Relaxed point defects in SiC6P2H18Cl4 (P21/c)

Each is one defect in a periodic cell, named by the atoms that it adds and removes. Nearby atoms may have rearranged, and its site needn't be the most stable one. Unless it was free, the lattice is the bulk crystal's, which may come from another functional.

One C vacancy (C23Cl16H72P8Si4), loosely relaxed in r2SCAN+rVV10:
123
Lattice="6.4669 -8.184 0.0126 6.4669 8.184 0.0126 -2.6906 0 12.6888" pbc="T T T"
C 2.261 2.714 0.147
H 9.551 2.023 0.4
H 4.649 -2.962 0.512
C 8.666 2.657 0.491
H 4.615 5.278 0.521
H 8.992 -4.578 0.738
H 5.489 3.185 0.848
P 7.565 -6.451 1.117
H 5.688 -5.014 1.068
H 8.9 3.556 1.071
Cl 7.339 -1.563 1.333
Cl 0.98 -1.54 1.291
Cl 4.631 0.083 1.293
Cl 11.239 0.086 1.329
P 7.342 1.751 1.314
C 6.095 2.984 1.733
C 6.399 -5.292 1.851
H 6.59 3.9 2.07
H 6.927 -4.403 2.207
H 1.886 1.248 2.155
H 5.46 2.601 2.535
H 5.86 -5.753 2.679
H 8.889 0.576 2.719
H 3.376 -2.061 2.828
H 4.396 -3.527 2.938
H 9.739 -2.022 2.873
C 8.018 1.21 2.894
H 4.325 4.72 2.92
C 3.626 -2.934 3.439
H 7.253 0.637 3.423
C 3.552 5.282 3.448
H 8.303 2.08 3.494
H 2.738 -3.551 3.595
H 9.149 -3.542 3.618
H 6.184 -1.559 3.839
H 6.11 6.652 3.816
H 0.83 0.641 3.977
H 5.035 -0.257 4.245
H 1.055 1.317 4.181
H 11.455 -0.232 4.303
C 5.53 -1.16 4.618
C 5.477 7.031 4.62
P 4.268 -2.381 5.028
Cl 4.171 2.497 5.031
Cl 6.887 4.097 5.022
P 4.216 5.814 5.036
Cl 4.239 -5.697 5.053
Cl 6.96 -4.115 5.107
H 2.712 -0.575 5.234
H 9.134 -0.563 5.287
H -0.382 -0.957 5.491
H 6.113 -0.932 5.51
C 2.938 -1.466 5.83
H 6.974 1.145 5.833
H 2.052 -2.098 5.926
C 9.375 -1.451 5.882
H 8.491 -2.081 6.007
H 0.536 0.936 6.126
Si 5.097 4.074 6.343
Si 5.136 -4.108 6.365
H 8.195 2.073 6.727
H 3.265 -1.169 6.829
C 7.313 1.436 6.829
H 1.719 2.063 6.826
H 9.735 -1.147 6.867
C 0.868 1.415 7.045
H 4.133 0.905 7.184
H 10.581 0.971 7.232
H 7.553 0.541 7.413
P 5.974 -5.813 7.744
Cl 3.319 -4.112 7.657
Cl 6.028 -2.497 7.674
P 5.99 2.342 7.653
Cl 3.319 4.058 7.678
Cl 6.019 5.657 7.654
H 1.153 0.646 7.772
C 4.701 -7.033 8.121
C 4.738 1.113 8.068
H -1.287 0.224 8.439
H 5.234 0.2 8.41
H 4.054 -6.657 8.915
H 4.102 1.5 8.867
H 7.53 3.508 9.077
H 1.942 -2.073 9.207
H 8.41 -2.065 9.212
C 6.653 2.879 9.239
H 1.013 3.564 9.154
C 6.58 -5.218 9.331
H 2.991 -0.63 9.269
H 9.467 -0.627 9.274
H 5.813 -4.596 9.792
C 2.217 -1.192 9.796
C 8.696 -1.191 9.805
H 6.922 2.004 9.838
H 5.884 3.453 9.761
H 1.344 -0.557 9.951
H 7.827 -0.553 9.972
H 0.344 2.111 9.961
H 4.755 5.558 10.148
H 4.774 -2.527 10.155
H 3.673 -3.844 10.637
H 3.617 4.284 10.66
C 4.157 -2.919 10.967
C 4.13 5.2 10.968
Cl -0.887 -0.094 11.264
Cl 2.902 -6.579 11.372
P 2.883 -1.716 11.383
Cl 5.571 -0.015 11.403
Cl 2.877 1.607 11.356
P 2.899 6.453 11.373
H 1.354 -3.544 11.621
H 1.307 4.693 11.636
H 4.777 -3.106 11.843
H 4.747 5.009 11.847
H 5.559 -5.175 11.915
C 1.591 -2.656 12.218
C 8.04 -2.605 12.234
H 5.642 2.939 12.179
H 0.701 -2.037 12.353
H 7.172 -1.951 12.351
Si -2.641 -0.003 12.638
H 0.463 2.125 12.617
Si 3.753 0.022 12.696

One Si vacancy (C24Cl16H72P8Si3), relaxed in r2SCAN+rVV10:
123
Lattice="6.4669 -8.184 0.0126 6.4669 8.184 0.0126 -15.6244 0 12.6636" pbc="T T T"
H 10.239 -1.058 0.024
Si 6.451 -0.002 0.031
H 2.664 1.053 0.038
H 9.256 2.428 0.07
C 1.606 0.827 0.212
C 8.308 2.921 0.292
H 1.488 -0.242 0.42
H 7.422 -4.435 0.519
H 5.083 -3.168 0.713
H 5.456 7.012 0.672
H 8.457 3.842 0.862
H 5.074 2.853 1.111
P 7.234 1.831 1.248
Cl 7.608 -1.457 1.302
H 2.537 3.597 1.323
Cl 4.737 -0.145 1.442
C 1.46 3.445 1.424
P 1.129 1.715 1.655
Cl 0.836 -2.127 1.762
C 5.873 2.848 1.851
Cl -0.842 1.625 1.97
H 6.258 3.861 2.018
H 1.079 4.02 2.266
H 9.088 0.866 2.445
C 8.173 1.389 2.725
H 3.469 -2.12 2.811
H 5.496 2.439 2.787
H 4.501 4.9 2.922
H 3.386 6.29 2.881
H 4.459 -3.599 2.994
H 2.968 1.131 2.998
C 1.884 1.049 3.112
H 1.597 -0.007 3.159
H 1.948 -5.888 3.27
H 7.567 0.731 3.349
C 3.688 5.405 3.444
C 3.693 -2.971 3.453
H 2.782 -3.549 3.594
H 2.839 4.736 3.565
H 6.254 -1.558 3.927
H -0.284 -1.413 3.917
H 1.558 1.616 3.984
H 5.093 -0.271 4.318
H -1.424 -0.108 4.376
C 5.576 -1.176 4.69
C -0.937 -1.029 4.707
Cl 0.392 -4.077 5.026
P 4.303 -2.412 5.048
Cl 0.428 3.964 4.976
P -2.196 -2.27 5.058
Cl -2.359 2.476 5.07
Cl 4.078 2.623 5.103
H -3.842 -0.532 5.201
H 2.759 -0.589 5.277
H -0.361 -0.838 5.608
H -0.337 7.225 5.588
C 2.964 -1.498 5.847
C -3.592 -1.405 5.81
H -4.445 -2.079 5.885
H 2.072 -2.122 5.903
H 0.586 1.073 5.914
H -5.995 1.231 5.865
Si -1.354 -4.022 6.371
Si -1.368 4.015 6.354
H -3.309 -1.079 6.809
H -4.793 2.116 6.82
H 1.722 2.07 6.841
H 3.273 -1.237 6.859
C 0.868 1.396 6.915
C -5.685 1.492 6.876
H -2.385 -7.231 7.138
H -2.363 0.831 7.116
H -5.48 0.583 7.446
H 1.118 0.523 7.522
Cl -6.799 -2.631 7.622
Cl -3.15 -3.972 7.749
Cl -0.364 -2.482 7.655
P -0.527 2.262 7.667
P -7.024 2.405 7.676
Cl -3.114 4.072 7.699
C -1.787 1.022 8.018
C -8.297 1.169 8.036
H -1.301 0.101 8.349
H -7.813 0.264 8.407
H -4.28 -1.62 8.74
H -2.44 1.407 8.807
H -8.974 1.551 8.799
H -5.502 3.543 9.129
H -5.562 -4.746 9.16
C -6.411 -5.414 9.28
C -6.413 2.965 9.271
H -10.29 -0.736 9.375
H -4.671 5.883 9.456
C -4.606 -1.053 9.612
H -4.318 0.003 9.566
H -5.689 -1.134 9.727
H -7.178 3.592 9.731
H -6.11 -6.299 9.844
H -7.224 -4.909 9.803
H -8.218 -2.442 9.938
H -6.187 2.113 9.912
C -10.896 -1.394 10
H -11.81 -0.871 10.28
H -3.803 -4.025 10.456
H -8.98 -3.865 10.706
Cl -1.881 -1.633 10.756
C -8.595 -2.853 10.873
Cl -3.557 2.123 10.965
P -3.852 -1.721 11.069
C -4.185 -3.45 11.299
Cl -7.459 0.141 11.283
H -5.263 -3.602 11.398
Cl -10.33 1.452 11.423
P -9.956 -1.835 11.477
H -7.797 -2.857 11.614
H -11.179 -3.847 11.862
H -7.805 3.163 12.011
H -8.177 -7.018 12.052
H -10.148 4.428 12.204
H -4.209 0.236 12.305
C -11.03 -2.925 12.433
C -4.327 -0.833 12.513
H -11.978 -2.432 12.655
